Relaxed surfaces of Ge5Ni4Ga2 (R-3m)

Miller indices refer to the conventional cell with roughly a = 4.0 Å, c = 34.3 Å. A slab's termination, or an adsorbate's site, needn't be the most stable one. Unless it was free, the lattice is the bulk crystal's, which may come from another functional.

A (01-15) slab (8 Ga, 20 Ge and 16 Ni atoms), relaxed in r2SCAN:
44
Lattice="3.9947 0 0 1.9974 12.9428 0 0 0 25.8347" pbc="T T F"
Ga 1.994 9.276 7.188
Ge 3.993 12.745 7.474
Ni 3.992 7.964 7.758
Ge 3.994 3.263 7.891
Ge 1.996 6.723 8.105
Ni 1.996 11.516 8.178
Ni 1.996 1.981 8.599
Ge 3.994 10.223 8.664
Ni 3.993 5.624 8.906
Ge 3.993 0.769 9.158
Ga 1.996 4.205 9.432
Ga 3.994 7.809 10.13
Ge 1.995 11.228 10.544
Ni 1.996 6.386 10.659
Ge 1.995 1.849 10.987
Ni 3.993 9.977 11.178
Ge 3.994 5.202 11.297
Ni 3.993 0.498 11.615
Ge 1.996 8.627 11.755
Ni 1.997 4.074 12.066
Ge 3.993 12.182 12.243
Ga 3.994 2.648 12.664
Ga 1.998 6.285 13.171
Ge 3.997 9.693 13.591
Ni 3.996 4.858 13.769
Ge 3.996 0.305 14.08
Ni 1.999 8.434 14.219
Ge 1.998 3.73 14.537
Ni 3.997 11.898 14.657
Ge 3.997 7.083 14.848
Ni 3.996 2.546 15.176
Ge 1.999 10.648 15.291
Ga 1.998 1.124 15.704
Ga 3.996 4.727 16.403
Ge 1.999 8.164 16.677
Ni 1.999 3.308 16.929
Ni 3.996 6.951 17.235
Ge 3.995 11.653 17.171
Ge 3.997 2.209 17.73
Ni 1.998 10.359 17.657
Ge 1.998 5.67 17.944
Ni 2 0.968 18.076
Ge 3.996 9.13 18.36
Ga 2.001 12.599 18.646

A (01-12) slab (16 Ga, 40 Ge and 32 Ni atoms), relaxed in r2SCAN:
88
Lattice="7.9894 0 0 0 11.8148 0 0 0 27.5519" pbc="T T F"
Ge 0 11.578 6.994
Ge 1.97 8.369 7.616
Ge 6.02 8.369 7.616
Ge 0 4.816 8.029
Ge 3.995 4.84 8.039
Ni 1.921 10.822 8.098
Ni 6.069 10.822 8.098
Ga 2.014 1.415 8.353
Ga 5.976 1.415 8.353
Ni 3.995 7.257 8.55
Ni 0 7.22 8.556
Ga 3.995 9.693 8.638
Ga 0 9.593 8.925
Ni 1.997 3.757 8.993
Ni 5.992 3.757 8.993
Ni 3.995 0.215 9.364
Ge 2.004 6.16 9.389
Ge 5.985 6.16 9.389
Ni 0 0.235 9.519
Ge 0 2.652 9.798
Ge 3.995 2.659 9.802
Ge 2.018 11.126 10.395
Ge 5.972 11.126 10.395
Ge 0 7.723 10.913
Ge 3.995 7.781 10.859
Ge 1.991 4.182 11.358
Ge 5.999 4.182 11.358
Ni 0 10.176 11.424
Ni 3.995 10.183 11.425
Ga 3.995 0.835 11.804
Ni 2.001 6.603 11.828
Ni 5.989 6.603 11.828
Ga 0 0.843 11.868
Ni 3.995 3.168 12.313
Ga 1.999 8.952 12.298
Ga 5.99 8.952 12.298
Ni 0 3.187 12.354
Ge 0 5.568 12.81
Ge 3.995 5.571 12.768
Ni 2.006 11.426 12.802
Ni 5.984 11.426 12.802
Ge 1.999 2.047 13.278
Ge 5.991 2.047 13.278
Ge 0 10.47 13.773
Ge 3.995 10.458 13.779
Ge 1.996 7.066 14.273
Ge 5.993 7.066 14.273
Ge 3.995 3.545 14.742
Ni 1.989 9.502 14.75
Ni 6 9.502 14.75
Ge 0 3.543 14.783
Ni 0 5.945 15.239
Ni 3.995 5.926 15.198
Ga 1.995 0.162 15.254
Ga 5.994 0.162 15.254
Ni 1.994 2.511 15.724
Ni 5.995 2.511 15.724
Ga 0 8.279 15.748
Ga 3.995 8.27 15.684
Ni 0 10.745 16.126
Ni 3.995 10.753 16.127
Ge 2.004 4.931 16.194
Ge 5.985 4.931 16.194
Ge 3.995 1.391 16.639
Ge 0 1.333 16.693
Ge 1.977 9.802 17.157
Ge 6.012 9.802 17.157
Ge 0 6.454 17.75
Ge 3.995 6.461 17.754
Ni 3.995 8.879 18.033
Ge 1.991 2.953 18.163
Ge 5.999 2.953 18.163
Ni 0 8.899 18.188
Ni 1.998 5.357 18.559
Ni 5.992 5.357 18.559
Ga 3.995 11.335 18.626
Ga 0 11.235 18.914
Ni 0 1.857 19.002
Ni 3.995 1.894 18.995
Ga 1.981 7.699 19.198
Ga 6.008 7.699 19.198
Ge 0 4.273 19.513
Ge 3.995 4.297 19.523
Ni 2.074 10.106 19.454
Ni 5.916 10.106 19.454
Ge 2.025 0.744 19.936
Ge 5.965 0.744 19.936
Ge 3.995 9.35 20.558

A (0 1 -1 14) slab (12 Ga, 30 Ge and 24 Ni atoms), relaxed in r2SCAN:
66
Lattice="3.9947 0 0 0 19.8725 0 0 0 24.2337" pbc="T T F"
Ga 0 5.745 6.817
Ge 0 8.618 6.898
Ge 0 0.029 7.027
Ge 0 14.19 7.037
Ge 0 17.201 7.012
Ge 0 3.117 7.12
Ni 1.997 9.955 7.106
Ga 0 11.498 7.075
Ni 1.997 1.489 7.192
Ni 1.997 7.361 7.23
Ni 1.997 15.675 7.212
Ge 1.997 5.786 8.921
Ga 1.997 3.003 8.957
Ge 1.997 11.439 8.981
Ge 1.997 17.178 9.013
Ge 1.997 0.144 9.112
Ni 0 7.212 9.101
Ge 1.997 14.255 9.057
Ni 0 18.556 9.14
Ga 1.997 8.706 9.199
Ni 0 12.869 9.207
Ni 0 4.509 9.27
Ga 0 0.111 11.029
Ni 1.997 15.758 11.029
Ni 1.997 1.631 11.143
Ge 0 3.007 11.112
Ni 1.997 4.387 11.063
Ge 0 8.657 11.077
Ni 1.997 10.108 11.125
Ge 0 14.357 11.098
Ga 0 5.936 11.231
Ge 0 11.503 11.152
Ge 0 17.23 11.166
Ga 1.997 17.144 13.003
Ge 1.997 0.201 13.122
Ni 0 1.577 13.09
Ge 1.997 5.85 13.068
Ge 1.997 8.723 13.135
Ge 1.997 11.577 13.082
Ni 0 12.973 13.109
Ga 1.997 3.097 13.205
Ni 0 7.322 13.205
Ge 1.997 14.423 13.157
Ni 0 18.694 13.17
Ni 1.997 10.211 15.027
Ga 0 14.374 15.034
Ni 1.997 18.571 14.964
Ge 0 3.064 15.122
Ni 1.997 4.524 15.094
Ni 1.997 15.868 15.133
Ge 0 5.902 15.22
Ge 0 8.825 15.176
Ga 0 0.205 15.277
Ge 0 11.642 15.253
Ge 0 17.294 15.313
Ni 0 1.719 17.042
Ni 0 7.405 17.021
Ni 0 15.719 17.003
Ge 1.997 0.09 17.114
Ni 0 13.125 17.128
Ge 1.997 3.179 17.207
Ge 1.997 5.88 17.222
Ge 1.997 8.89 17.196
Ga 1.997 11.582 17.159
Ge 1.997 14.462 17.336
Ga 1.997 17.335 17.417
